Relaxed point defects in SbB3O6 (C2)

Each is one defect in a periodic cell, named by the atoms that it adds and removes. Nearby atoms may have rearranged, and its site needn't be the most stable one. Unless it was free, the lattice is the bulk crystal's, which may come from another functional.

B in place of one O atom (B25O47Sb8, charge -1), loosely relaxed in r2SCAN:
80
Lattice="-5.4426 -5.0161 -6.1398 -5.4426 5.0161 -6.1398 8.8008 -5.0161 -6.2543" pbc="T T T"
B 0.705 -3.895 -15.35
O -0.418 -4.747 -15.037
O 0.999 -7.865 -14.311
O -2.593 -5.381 -14.271
O -6.136 -2.868 -14.256
B -1.425 -4.608 -14.163
O 1.057 -2.984 -14.203
B -5.007 -2.036 -14.195
O 2.082 -6.208 -13.163
O -5.025 -1.273 -13.066
O 2.165 -1.291 -13.111
O -1.426 -3.837 -13.039
Sb -0.149 -7.41 -12.407
Sb -3.794 -4.937 -12.363
Sb -0.183 -2.475 -12.327
Sb -7.317 -2.449 -12.303
O 0.999 -3.832 -11.59
O -2.574 -1.324 -11.646
B 1.067 -4.581 -10.452
B 4.573 -2.086 -10.532
B -2.515 -2.042 -10.489
O -5.002 -0.481 -10.519
O 2.207 -0.334 -10.468
B -6.104 0.416 -10.481
B 1.097 0.518 -10.539
B 4.634 -7.161 -10.433
O 2.191 -5.398 -10.401
O -1.381 -2.872 -10.446
O 3.619 -2.118 -9.589
O 0.128 0.461 -9.614
O 3.675 -7.165 -9.493
O 0.103 -4.604 -9.504
O -3.432 -2.065 -9.509
O -6.979 0.301 -9.464
B 2.54 -6.281 -9.267
B -1.038 -3.762 -9.257
B 6.086 -3.786 -9.303
B -4.599 -1.253 -9.294
B 2.492 -1.257 -9.302
B -1.007 1.285 -9.315
O -2.141 0.442 -9.068
O 1.41 -7.133 -8.963
O -2.193 -4.612 -9.04
O 4.975 -4.625 -8.972
O 1.335 -2.059 -9.011
O -5.69 -2.107 -8.909
O -4.299 -0.174 -8.293
B -3.114 0.537 -8.156
O -4.229 -5.467 -8.1
O 2.889 -5.386 -8.088
O -0.758 -2.834 -8.127
B 0.363 -2 -8.069
B -3.053 -4.698 -8.02
B 4.022 -4.564 -8.03
B -6.675 -1.992 -8.002
B -6.645 2.906 -7.95
O 0.385 -1.21 -6.958
O -3.062 1.204 -6.956
O 4.063 -3.806 -6.895
O -2.921 -4.167 -6.778
Sb -5.342 0.194 -6.314
Sb -5.369 -4.952 -6.186
Sb 1.641 -4.944 -6.186
Sb -2.15 -2.481 -6.082
B -4.206 -1.534 -5.712
O 6.549 -3.727 -5.528
O 2.86 -1.318 -5.542
O -0.673 1.193 -5.451
O -0.69 -3.788 -5.412
O -4.222 3.67 -5.426
B 2.924 -2.042 -4.39
O 4.103 -2.795 -4.303
O 0.479 -0.394 -4.267
B -0.646 0.437 -4.31
O -3.092 2.099 -4.228
O -3.038 -3.001 -4.071
O 1.961 -2.148 -3.455
O -1.572 0.408 -3.343
B 0.825 -1.319 -3.132
O -0.298 -2.146 -2.802

B in place of one O atom (B25O47Sb8, charge -3), loosely relaxed in r2SCAN:
80
Lattice="-5.4426 -5.0161 -6.1398 -5.4426 5.0161 -6.1398 8.8008 -5.0161 -6.2543" pbc="T T T"
B 0.79 -4.048 -15.212
O -3.936 -2.24 -14.962
O -0.371 -4.842 -14.923
O 0.88 -7.812 -14.466
O -6.172 -2.828 -14.339
O -2.6 -5.255 -14.241
B -5.005 -2.08 -14.168
B -1.362 -4.604 -14.047
O 1.219 -3.259 -14.046
O 1.919 -6.208 -13.258
O -5.04 -1.315 -13.039
O -1.265 -3.892 -12.909
O 2.204 -1.604 -12.875
Sb -0.202 -7.275 -12.521
Sb -3.809 -4.831 -12.43
Sb -7.426 -2.366 -12.398
Sb 0.158 -2.476 -12.345
Sb -3.823 0.006 -12.223
O 1.094 -8.469 -11.667
O -2.553 -1.38 -11.628
O 1.203 -3.901 -11.505
O -9.482 -0.69 -11.381
B 4.574 -1.677 -10.595
B 1.071 0.72 -10.583
B -2.437 -2.143 -10.496
B -6.14 0.208 -10.455
B 1.192 -4.66 -10.393
O -1.274 -2.898 -10.414
O -4.959 -0.592 -10.436
O 2.216 -0.016 -10.423
O 2.241 -5.603 -10.35
B 4.613 -7.423 -10.241
O 0.016 0.531 -9.765
O 3.567 -1.88 -9.727
B 5.909 -3.656 -9.492
O -3.403 -2.24 -9.547
O 0.261 -4.628 -9.438
B 2.462 -1.027 -9.375
O -6.951 0.106 -9.389
B -1.095 1.342 -9.409
O 3.847 -7.136 -9.157
O 4.729 -4.411 -9.174
B -0.906 -3.771 -9.245
B -4.532 -1.41 -9.232
B 2.619 -6.375 -9.108
O -2.004 -4.711 -9.075
O 1.321 -1.872 -9.111
O -2.223 0.488 -9.128
O -5.656 -2.244 -8.836
B -3.004 -4.752 -8.187
O -4.188 -0.436 -8.168
O 2.825 -5.328 -8.051
B 3.934 -4.47 -8.09
O -0.63 -2.853 -8.136
B -6.754 -2.008 -8.082
B 0.364 -1.895 -8.145
B -3.12 0.449 -8.126
B -6.549 2.768 -7.78
O 0.335 -1.013 -7.094
O -3.043 -4.036 -7.023
O -3.058 1.166 -6.963
O 4.089 -3.779 -6.931
Sb -5.133 -4.273 -6.229
Sb -5.311 -0.324 -6.015
Sb -2.212 -2.464 -5.882
O 2.768 -1.286 -5.651
B -4.43 -2.218 -5.559
O -0.697 1.372 -5.465
O -0.874 -4.118 -5.44
B 2.798 -2.051 -4.524
O 4.004 -2.731 -4.377
B -0.771 0.503 -4.399
O -3.188 2.334 -4.374
O 0.322 -0.358 -4.323
O -2.916 -3.05 -3.837
O 1.761 -2.254 -3.705
O -1.827 0.447 -3.564
B 0.746 -1.333 -3.209
O -0.367 -2.119 -2.766
O 1.342 -0.548 -2.151

B in place of one O atom (B25O47Sb8, charge +2, atomic moments summing to 0.7 μB), loosely relaxed in r2SCAN:
80
Lattice="-5.4426 -5.0161 -6.1398 -5.4426 5.0161 -6.1398 8.8008 -5.0161 -6.2543" pbc="T T T"
B 0.577 -3.715 -15.52
O -0.522 -4.585 -15.24
O -4.029 -2.156 -14.925
O 0.939 -2.826 -14.353
O 0.988 -7.911 -14.32
O -2.557 -5.419 -14.279
B -1.405 -4.619 -14.223
O -6.168 -2.869 -14.196
B -5.067 -2.032 -14.06
O 2.122 -6.151 -13.304
O 2.068 -1.215 -13.164
O -1.287 -3.983 -13.013
O -5.071 -1.208 -12.984
Sb -0.173 -2.489 -12.366
Sb -0.197 -7.432 -12.296
Sb -3.764 -5.011 -12.349
Sb -7.38 -2.472 -12.251
O 1.242 -3.815 -11.695
O -2.56 -1.391 -11.668
B 3.51 -5.712 -11.059
B 1.173 -4.555 -10.568
B 4.571 -2.142 -10.559
O -1.366 -2.952 -10.453
B -2.513 -2.133 -10.527
O 2.221 -0.374 -10.472
B -6.088 0.529 -10.498
B 1.118 0.499 -10.484
O 2.353 -5.466 -10.4
O -4.972 -0.349 -10.414
B 4.486 -7 -10.312
O 0.205 -4.656 -9.667
O -3.481 -2.166 -9.592
O 3.672 -2.137 -9.574
O -7.071 0.489 -9.59
O 0.179 0.443 -9.525
B -0.99 -3.87 -9.327
B 6.087 -3.829 -9.31
B -4.62 -1.342 -9.339
B 2.544 -1.285 -9.312
O 3.7 -7.23 -9.229
B -0.974 1.239 -9.242
O -2.091 -4.729 -9.02
O 4.925 -4.653 -8.985
O -5.766 -2.13 -9.039
O 1.397 -2.118 -9.05
O -2.09 0.347 -8.968
B 2.582 -6.464 -8.863
O -4.204 -5.449 -8.114
B -3.045 -4.667 -8.064
O -0.642 -2.968 -8.147
B 0.471 -2.093 -8.095
B -6.723 -2.034 -8.097
O -4.21 -0.435 -8.144
B -3.055 0.417 -8.067
O 2.864 -5.379 -7.996
B 4.038 -4.571 -7.98
B -6.734 3.043 -8.042
O -2.982 -3.932 -6.909
O 0.438 -1.365 -6.939
O -3.181 1.18 -6.938
O 4.101 -3.853 -6.84
Sb -5.549 0.477 -6.81
Sb -1.804 -2.462 -6.362
Sb -5.404 -4.975 -6.139
Sb 1.678 -4.924 -6.089
O -0.586 -3.704 -5.47
O 2.892 -1.395 -5.519
O -0.734 1.094 -5.5
O -4.307 3.528 -5.506
O 6.569 -3.705 -5.445
B 2.925 -2.105 -4.351
O 4.1 -2.881 -4.261
O -3.192 -2.726 -4.266
O 0.483 -0.431 -4.285
B -0.664 0.382 -4.332
O -3.093 2.046 -4.243
O 1.958 -2.194 -3.429
O -1.595 0.341 -3.361
B 0.854 -1.321 -3.121
O -0.296 -2.132 -2.79

B in place of one O atom (B25O47Sb8, charge +4, atomic moments summing to 0.7 μB), loosely relaxed in r2SCAN:
80
Lattice="-5.4426 -5.0161 -6.1398 -5.4426 5.0161 -6.1398 8.8008 -5.0161 -6.2543" pbc="T T T"
B 0.494 -3.773 -15.579
O -0.689 -4.551 -15.376
O 0.874 -2.938 -14.379
B -1.461 -4.704 -14.296
O 1.049 -7.863 -14.221
O -6.055 -2.819 -14.148
B -5.018 -1.891 -14.149
O -1.402 -4.032 -13.113
O 2.082 -1.442 -13.141
O -4.985 -1.082 -13.077
O 2.239 -6.243 -13.035
Sb -0.295 -2.49 -12.542
Sb -7.198 -2.48 -12.232
Sb -0.093 -7.417 -12.033
Sb -3.911 0.208 -12.031
O 1.041 -3.714 -11.635
O -2.629 -1.226 -11.633
B 4.632 -6.858 -10.62
B 4.659 -2.309 -10.648
B 0.865 -4.406 -10.53
O -1.465 -2.883 -10.491
B -2.557 -2.015 -10.516
B -6.214 0.462 -10.47
O 2.03 -0.696 -10.409
O -5.029 -0.339 -10.372
B 1.05 0.314 -10.409
O 2.242 -4.82 -9.886
O -0.154 -4.77 -9.789
O 3.503 -2.528 -9.816
O 3.611 -6.869 -9.679
O -7.205 0.362 -9.6
B 2.438 -6.268 -9.484
O -3.47 -2.052 -9.528
B -1.222 -3.862 -9.403
O 0.242 0.412 -9.35
B 2.525 -1.388 -9.308
B 2.711 -3.597 -9.185
B -4.602 -1.271 -9.22
O -2.373 -4.628 -9.092
B -0.914 1.217 -9.132
O 1.379 -6.926 -9.008
O -5.721 -2.056 -8.887
O -2.034 0.369 -8.88
O 5.096 -4.64 -8.797
O 1.637 -2.645 -8.809
O -0.7 -3.083 -8.184
O 2.979 -0.686 -8.186
B -3.214 -4.654 -8.058
O -4.204 -0.293 -8.107
B 4.207 -4.138 -7.984
B 0.47 -2.431 -7.953
B -3.02 0.497 -8.007
B -6.745 2.85 -8.042
B -6.644 -2.004 -7.909
O -3.156 -3.95 -6.886
O 0.564 -1.614 -6.906
O -3.067 1.245 -6.867
O 4.027 -3.651 -6.795
Sb -5.29 0.257 -6.425
Sb -1.965 -2.492 -6.265
Sb -5.422 4.915 -6.245
Sb 1.65 -0.122 -6.11
O -0.7 -3.824 -5.481
O 6.479 -3.94 -5.399
O 2.975 -1.405 -5.404
O -4.145 -1.022 -5.432
O -0.637 1.047 -5.449
O -4.233 3.522 -5.436
O -3.133 -2.769 -4.308
B 2.97 -2.139 -4.256
O 0.497 -0.554 -4.273
B -0.59 0.348 -4.276
O 4.163 -2.906 -4.162
O -2.997 2.012 -4.163
O 1.977 -2.276 -3.365
O -1.439 0.393 -3.236
B 0.82 -1.463 -3.096
B -2.54 1.233 -2.949
O -0.322 -2.283 -2.815
O 1.135 -0.533 -1.924

B in place of one O atom (B25O47Sb8, charge -2, atomic moments summing to 0.5 μB), loosely relaxed in r2SCAN:
80
Lattice="-5.4426 -5.0161 -6.1398 -5.4426 5.0161 -6.1398 8.8008 -5.0161 -6.2543" pbc="T T T"
B 0.728 -3.928 -15.358
O -0.392 -4.777 -15.018
O 0.978 -7.862 -14.325
O -2.585 -5.363 -14.285
O -6.13 -2.873 -14.27
B -1.402 -4.621 -14.159
O 1.083 -3.006 -14.214
B -5 -2.039 -14.194
O 1.968 -6.118 -13.228
O -5.046 -1.28 -13.067
O 2.185 -1.305 -13.112
O -1.399 -3.87 -13.023
Sb -0.17 -7.37 -12.442
Sb -3.788 -4.908 -12.398
Sb -0.188 -2.482 -12.316
Sb -7.319 -2.41 -12.342
Sb -3.92 0.083 -12.202
O 1.017 -3.82 -11.568
O -2.642 -1.389 -11.624
B 4.588 -2.028 -10.566
B 1.096 0.561 -10.56
O -1.375 -2.92 -10.465
B -2.519 -2.098 -10.475
O -4.991 -0.657 -10.452
O 2.218 -0.268 -10.477
B -6.088 0.266 -10.493
B 4.556 -7.251 -10.441
O 2.198 -5.427 -10.405
B 1.081 -4.601 -10.449
O 0.107 0.473 -9.655
O 3.627 -2.07 -9.633
O 0.116 -4.65 -9.513
O -6.966 0.255 -9.472
O 3.716 -7.153 -9.392
O -3.377 -2.132 -9.435
B 6.056 -3.763 -9.329
B 2.499 -1.216 -9.341
B -1.022 1.298 -9.339
B 2.566 -6.279 -9.224
B -1.001 -3.778 -9.244
B -4.552 -1.339 -9.204
O 1.356 -2.031 -9.07
O -2.157 0.457 -9.086
O -2.153 -4.623 -8.986
O 4.927 -4.575 -9.009
O 1.431 -7.144 -8.942
O -5.626 -2.199 -8.77
O -4.273 -0.223 -8.251
O -0.695 -2.84 -8.174
O -4.225 -5.431 -8.103
O 2.857 -5.344 -8.096
B 0.388 -1.993 -8.118
B -3.115 0.528 -8.146
B -3.048 -4.635 -7.991
B 3.986 -4.535 -8.044
B -6.698 -1.987 -7.984
B -6.631 2.897 -7.953
O 0.423 -1.176 -7.021
O -3.052 1.23 -6.972
O 4.064 -3.782 -6.906
O -2.994 -4.045 -6.78
Sb -5.348 -4.908 -6.247
Sb -5.367 0.114 -6.221
Sb -2.209 -2.328 -5.988
B -4.245 -1.59 -5.676
O -0.609 -4.057 -5.483
O 6.542 -3.67 -5.538
O 2.85 -1.286 -5.549
O -0.677 1.234 -5.456
O -4.191 3.755 -5.439
B 2.919 -2.011 -4.398
O 4.092 -2.767 -4.312
O 0.475 -0.354 -4.268
B -0.661 0.461 -4.325
O -3.088 2.145 -4.251
O -3.065 -3.071 -4.086
O 1.96 -2.11 -3.461
O -1.611 0.414 -3.378
B 0.824 -1.284 -3.139
O -0.291 -2.123 -2.816

Sb in place of one O atom (B24O47Sb9, charge +1), loosely relaxed in r2SCAN:
80
Lattice="-5.4426 -5.0161 -6.1398 -5.4426 5.0161 -6.1398 8.8008 -5.0161 -6.2543" pbc="T T T"
B 0.63 -3.975 -15.444
O -0.417 -4.87 -15.037
O -4.001 -2.169 -14.984
O 0.89 -2.924 -14.372
O 1.033 -7.748 -14.212
B -1.431 -4.714 -14.167
O -6.169 -2.75 -14.238
B -4.987 -2.01 -14.117
O 2.051 -1.323 -13.2
O 2.198 -6.163 -13.036
O -1.405 -3.977 -13.01
O -4.966 -1.255 -12.974
Sb -7.292 -2.237 -12.378
Sb -0.186 -7.368 -12.304
Sb -0.199 -2.587 -12.313
Sb -3.662 0.042 -12.23
O 1.135 -3.938 -11.601
O -2.51 -1.416 -11.578
B 4.589 -1.952 -10.532
O 2.135 -0.366 -10.493
B 1.057 0.533 -10.497
B 4.617 -7.32 -10.362
B 1.131 -4.711 -10.433
O -1.366 -3.001 -10.412
B -2.471 -2.126 -10.415
B -6.013 0.384 -10.409
O 2.245 -5.481 -10.287
O -4.84 -0.384 -10.325
O 3.58 -2.137 -9.663
O 0.084 -4.766 -9.583
O 3.623 -7.374 -9.49
O -6.958 0.309 -9.459
O 0.127 0.516 -9.529
O -3.35 -2.101 -9.402
B 2.458 -1.295 -9.357
B -1.046 -3.955 -9.302
B -1.026 1.327 -9.266
B 2.565 -6.388 -9.197
O 5.027 -4.503 -9.098
O 1.304 -2.125 -9.065
B -4.488 -1.259 -9.132
O -2.195 -4.773 -9.037
O -2.117 0.455 -8.949
O -5.62 -2.06 -8.795
O 2.823 -0.434 -8.161
O 3.055 -5.5 -8.053
B -3.156 -4.732 -8.1
B 4.085 -4.571 -8.071
O -0.69 -3.055 -8.094
B 0.402 -2.139 -8.084
B -3.093 0.632 -8.058
B -6.799 2.963 -8.105
O -4.152 -0.3 -8.003
B -6.605 -1.928 -7.891
O -3.188 1.59 -7.092
O 4.147 -3.799 -6.963
O -3.074 -4.053 -6.918
O 0.373 -1.401 -6.934
Sb -5.701 0.607 -6.588
Sb -1.827 -2.668 -6.295
Sb 1.619 0.033 -6.292
O 2.851 -1.314 -5.571
O -0.6 -3.943 -5.455
O 6.503 -3.707 -5.48
O -0.705 1.333 -5.506
O -4.273 3.736 -5.465
Sb -3.612 -0.334 -4.937
B 2.837 -2.056 -4.424
O 0.441 -0.301 -4.354
O -3.183 -3.24 -4.271
O 4.019 -2.822 -4.298
B -0.619 0.62 -4.345
O -2.993 2.372 -4.139
O 1.804 -2.177 -3.574
O -1.449 0.679 -3.282
B 0.719 -1.286 -3.238
O -0.486 -2.039 -2.989
B -2.593 1.495 -3.009
O 1.119 -0.472 -2.036
Sb -0.061 0.04 -0.106

Sb in place of one O atom (B24O47Sb9, charge +3), loosely relaxed in r2SCAN:
80
Lattice="-5.4426 -5.0161 -6.1398 -5.4426 5.0161 -6.1398 8.8008 -5.0161 -6.2543" pbc="T T T"
B 0.638 -3.795 -15.422
O -0.394 -4.705 -15.082
O 0.992 -7.909 -14.315
O -2.555 -5.405 -14.278
O 0.929 -2.805 -14.323
B -1.388 -4.64 -14.16
O -6.176 -2.913 -14.246
B -5.039 -2.102 -14.144
O 2.133 -6.173 -13.219
O 1.987 -1.063 -13.219
O -1.346 -3.94 -12.982
O -5.032 -1.336 -13.017
Sb -3.772 -4.97 -12.379
Sb -7.303 -2.403 -12.424
Sb -0.284 -7.434 -12.256
Sb -0.229 -2.522 -12.196
Sb -3.742 -0.048 -12.236
O 1.192 -3.918 -11.659
O -2.561 -1.515 -11.615
Sb 4.259 -5.127 -11.052
B 4.569 -1.994 -10.592
B 1.183 -4.64 -10.493
O 2.192 -0.331 -10.472
B -6.021 0.398 -10.455
B 1.068 0.51 -10.499
O -1.357 -3.022 -10.388
B -2.509 -2.202 -10.44
O -4.941 -0.49 -10.406
B 4.635 -7.216 -10.29
O 2.349 -5.475 -10.286
O 0.201 -4.715 -9.592
O 3.65 -2.089 -9.626
O 0.086 0.389 -9.59
O -3.421 -2.205 -9.46
O 3.634 -7.363 -9.434
O -6.896 0.452 -9.389
B -0.972 -3.948 -9.252
B 2.522 -1.25 -9.329
B -1.05 1.195 -9.291
B -4.571 -1.396 -9.239
B 2.534 -6.46 -9.103
O 4.832 -4.535 -9.103
O 1.384 -2.101 -9.055
O -2.184 0.354 -9.014
O 1.378 -7.21 -8.917
O -2.081 -4.785 -8.941
O -5.709 -2.198 -8.918
O -4.272 -5.374 -8.129
O -0.616 -3.016 -8.089
B 0.48 -2.103 -8.078
O -4.261 -0.405 -8.115
B -6.807 3.178 -8.072
O 2.949 -5.56 -7.995
B -3.082 -4.648 -8.041
B 3.99 -4.637 -7.984
B -6.688 -2.072 -8.01
B -3.078 0.394 -8.029
Sb -5.95 0.659 -7.262
O -3.024 -3.891 -6.903
O 4.13 -3.94 -6.859
O 0.439 -1.367 -6.928
O -3.042 1.095 -6.862
Sb -1.743 -2.526 -6.319
Sb -5.458 -4.869 -6.173
O -0.635 -3.903 -5.454
O 2.853 -1.365 -5.516
O -0.625 1.32 -5.463
O -4.31 3.684 -5.519
O 6.523 -3.662 -5.435
B 2.851 -2.082 -4.352
B -0.652 0.51 -4.372
O 4.017 -2.89 -4.288
O 0.463 -0.335 -4.305
O -3.08 2.187 -4.258
O -3.09 -2.984 -4.223
O -1.687 0.398 -3.486
O 1.885 -2.142 -3.426
B 0.795 -1.234 -3.144
B -2.678 1.349 -3.103
O -0.393 -2.01 -2.845

Sb in place of one O atom (B24O47Sb9, charge -1), loosely relaxed in r2SCAN:
80
Lattice="-5.4426 -5.0161 -6.1398 -5.4426 5.0161 -6.1398 8.8008 -5.0161 -6.2543" pbc="T T T"
B 0.666 -4.024 -15.368
O -0.394 -4.898 -14.938
O -2.647 -5.368 -14.302
O 0.961 -2.975 -14.294
O -6.144 -2.867 -14.293
O 0.994 -7.769 -14.221
B -4.958 -2.134 -14.181
B -1.444 -4.671 -14.136
O 2.119 -1.327 -13.159
O 2.079 -6.128 -13.085
O -1.439 -3.892 -13.01
O -4.896 -1.5 -12.98
Sb -0.207 -7.333 -12.382
Sb -3.858 -4.887 -12.411
Sb -7.334 -2.322 -12.407
Sb -0.177 -2.543 -12.296
Sb -3.788 -0.062 -12.251
O -6.423 0.391 -11.745
O 1.06 -3.92 -11.569
O -2.505 -1.375 -11.54
B 1.048 0.552 -10.576
B 4.582 -1.974 -10.525
O 2.153 -0.302 -10.505
B -6.183 0.009 -10.482
B 1.134 -4.668 -10.403
O -1.351 -2.984 -10.402
B -2.454 -2.112 -10.393
O -4.981 -0.721 -10.429
B 4.691 -7.269 -10.333
O 2.265 -5.427 -10.291
O 3.565 -2.081 -9.65
O 0.064 0.476 -9.668
O 0.135 -4.716 -9.493
O 3.692 -7.283 -9.444
O -3.333 -2.123 -9.38
B 2.45 -1.228 -9.361
O -6.94 0.221 -9.382
B -1.055 1.313 -9.356
B 2.595 -6.349 -9.206
B -1.003 -3.889 -9.239
B 6.098 -3.641 -9.235
B -4.525 -1.345 -9.161
O 1.294 -2.05 -9.084
O -2.179 0.471 -9.096
O 1.442 -7.191 -8.957
O -2.143 -4.737 -8.975
O 4.993 -4.503 -8.879
O -5.577 -2.183 -8.669
O -4.295 -0.158 -8.272
B -3.18 0.672 -8.232
B -3.132 -4.649 -8.068
O -0.686 -2.955 -8.103
B 0.372 -2.028 -8.108
O 2.959 -5.463 -7.996
B 4.018 -4.523 -7.963
B -6.736 2.921 -8.036
B -6.641 -1.967 -7.874
O -3.243 1.606 -7.239
O 0.361 -1.209 -7.019
O -3.142 -3.902 -6.945
O 3.968 -3.721 -6.856
Sb -5.587 0.519 -6.551
Sb -5.43 -4.924 -6.269
Sb -1.739 -2.744 -6.048
O 2.824 -1.231 -5.568
O 6.488 -3.674 -5.547
O -0.757 1.25 -5.498
Sb -3.492 -0.655 -5.363
O -4.229 3.77 -5.437
B 2.85 -1.996 -4.44
O 4.033 -2.742 -4.319
O 0.418 -0.314 -4.322
B -0.702 0.544 -4.325
O -3.15 -3.288 -4.165
O -3.055 2.287 -4.132
O 1.829 -2.146 -3.581
O -1.515 0.604 -3.262
B 0.739 -1.28 -3.213
O -0.427 -2.072 -2.924
O 1.16 -0.451 -2.018

Sb in place of one O atom (B24O47Sb9, charge -3), loosely relaxed in r2SCAN:
80
Lattice="-5.4426 -5.0161 -6.1398 -5.4426 5.0161 -6.1398 8.8008 -5.0161 -6.2543" pbc="T T T"
B 0.567 -3.835 -15.433
O -0.592 -4.642 -15.163
O -3.968 -2.507 -14.847
O 0.926 -2.971 -14.279
O 1.163 -7.702 -14.169
O -2.634 -5.395 -14.24
B -1.495 -4.575 -14.185
O -6.132 -2.908 -14.118
B -4.955 -2.157 -14
O 2.036 -5.806 -13.284
O -1.433 -3.833 -13.05
O 2.192 -1.51 -13
O -5.011 -1.29 -12.959
Sb -0.107 -2.469 -12.433
Sb -0.016 -7.209 -12.207
Sb -7.252 -2.372 -12.22
O -2.534 -1.216 -11.743
O 1.096 -3.915 -11.644
B 4.455 -7.313 -10.819
O 1.363 -6.175 -10.737
B 0.852 -4.823 -10.568
B -2.503 -1.892 -10.565
O -1.419 -2.772 -10.511
B 4.67 -2.042 -10.458
B -6.205 0.408 -10.475
B 1.106 0.563 -10.484
O -5.108 -0.431 -10.386
O 2.223 -0.294 -10.442
O 3.416 -7.415 -9.974
O -0.332 -4.789 -9.891
B 2.238 -6.702 -9.604
O 3.674 -2.03 -9.556
O 0.104 0.441 -9.594
O -3.38 -1.87 -9.548
O -7.153 0.315 -9.523
B -1.192 -3.753 -9.42
B 2.494 -1.222 -9.317
B -4.564 -1.124 -9.207
B -0.993 1.293 -9.222
O -2.449 -4.437 -9.138
O 1.299 -1.983 -9.131
O -2.127 0.481 -8.952
Sb 2.461 -4.645 -8.774
O 5.426 -4.604 -8.686
O -5.537 -2.043 -8.718
O -0.683 -2.989 -8.247
B 0.377 -2.107 -8.15
B -3.219 -4.585 -8.068
O -4.261 -0.109 -8.142
B -3.108 0.628 -8.043
B 4.369 -4.315 -7.912
B -6.579 -1.773 -7.919
B -6.447 2.476 -7.779
O 0.446 -1.423 -6.959
O -3.1 -3.986 -6.857
O -3.09 1.401 -6.91
O 4.307 -3.785 -6.684
Sb -5.618 0.721 -6.378
Sb 1.623 -0.033 -6.231
Sb 1.662 -4.736 -6.147
Sb -2.154 -2.436 -6.084
O -4.215 -1.762 -5.777
O -0.819 -3.842 -5.454
O 2.862 -1.372 -5.5
O -0.691 1.116 -5.471
O 6.615 -3.634 -5.418
O -4.156 3.665 -5.389
B 2.943 -2.058 -4.323
O 0.494 -0.479 -4.298
B -0.536 0.463 -4.281
O -3.114 -2.952 -4.213
O 4.156 -2.734 -4.177
O -2.967 2.191 -4.068
O 1.985 -2.161 -3.389
O -1.253 0.641 -3.187
B 0.795 -1.39 -3.103
B -2.434 1.369 -2.864
O -0.329 -2.183 -2.817
O 1.15 -0.479 -1.944
Sb -0.011 -0.035 -0.051

Sb in place of one O atom (B24O47Sb9, charge +2, atomic moments summing to 0.6 μB), loosely relaxed in r2SCAN:
80
Lattice="-5.4426 -5.0161 -6.1398 -5.4426 5.0161 -6.1398 8.8008 -5.0161 -6.2543" pbc="T T T"
B 0.61 -3.823 -15.479
O -0.441 -4.713 -15.111
O 0.873 -2.79 -14.406
O -2.578 -5.407 -14.274
O 1.02 -7.95 -14.237
B -1.406 -4.646 -14.172
O -6.165 -2.89 -14.231
B -5.033 -2.068 -14.142
O 2.023 -6.134 -13.258
O 2.026 -1.186 -13.211
O -1.341 -3.948 -12.993
O -5.021 -1.314 -13.007
Sb -3.781 -4.966 -12.365
Sb -7.317 -2.405 -12.373
Sb -0.238 -7.434 -12.273
Sb -0.222 -2.514 -12.257
Sb -3.73 -0.007 -12.245
O 1.212 -3.887 -11.664
O -2.546 -1.465 -11.61
Sb 4.35 -5.185 -11.176
B 1.219 -4.605 -10.483
B -2.51 -2.177 -10.452
B 4.596 -2.024 -10.53
O 2.188 -0.362 -10.469
B -6.057 0.402 -10.472
B 1.084 0.506 -10.487
B 4.572 -7.251 -10.379
O -1.36 -2.998 -10.404
O -4.957 -0.47 -10.412
O 2.384 -5.401 -10.264
O 0.206 -4.675 -9.608
O 3.645 -2.113 -9.59
O 0.112 0.417 -9.564
O -3.443 -2.199 -9.491
O -6.977 0.416 -9.475
O 3.629 -7.323 -9.446
B -0.978 -3.925 -9.278
B 2.517 -1.272 -9.315
B -1.032 1.224 -9.276
B -4.587 -1.37 -9.244
B 2.548 -6.393 -9.113
O -2.086 -4.78 -8.976
O 4.918 -4.564 -8.971
O 1.372 -2.111 -9.034
O -2.158 0.365 -9.007
O 1.375 -7.142 -8.927
O -5.718 -2.175 -8.905
O -4.255 -5.435 -8.131
B -3.081 -4.677 -8.066
O -0.647 -2.997 -8.1
B 0.456 -2.098 -8.069
O -4.239 -0.407 -8.122
B -6.814 3.112 -8.115
O 2.967 -5.537 -7.967
B -6.71 -2.046 -8.008
B -3.08 0.408 -8.048
B 4.035 -4.626 -7.933
Sb -5.919 0.65 -7.12
O -3.036 -3.924 -6.926
O 0.417 -1.36 -6.92
O -3.06 1.133 -6.888
O 4.101 -3.917 -6.792
Sb -1.788 -2.548 -6.313
Sb -5.452 -4.956 -6.179
O -0.63 -3.882 -5.476
O 2.856 -1.356 -5.516
O -0.651 1.284 -5.462
O -4.297 3.629 -5.483
O 6.548 -3.678 -5.429
B 2.865 -2.086 -4.361
O -3.158 -3.038 -4.302
O 4.041 -2.865 -4.27
O 0.485 -0.328 -4.303
B -0.646 0.506 -4.343
O -3.022 2.238 -4.155
O 1.874 -2.175 -3.459
O -1.633 0.406 -3.423
B 0.788 -1.268 -3.165
B -2.681 1.305 -3.027
O -0.415 -2.021 -2.911
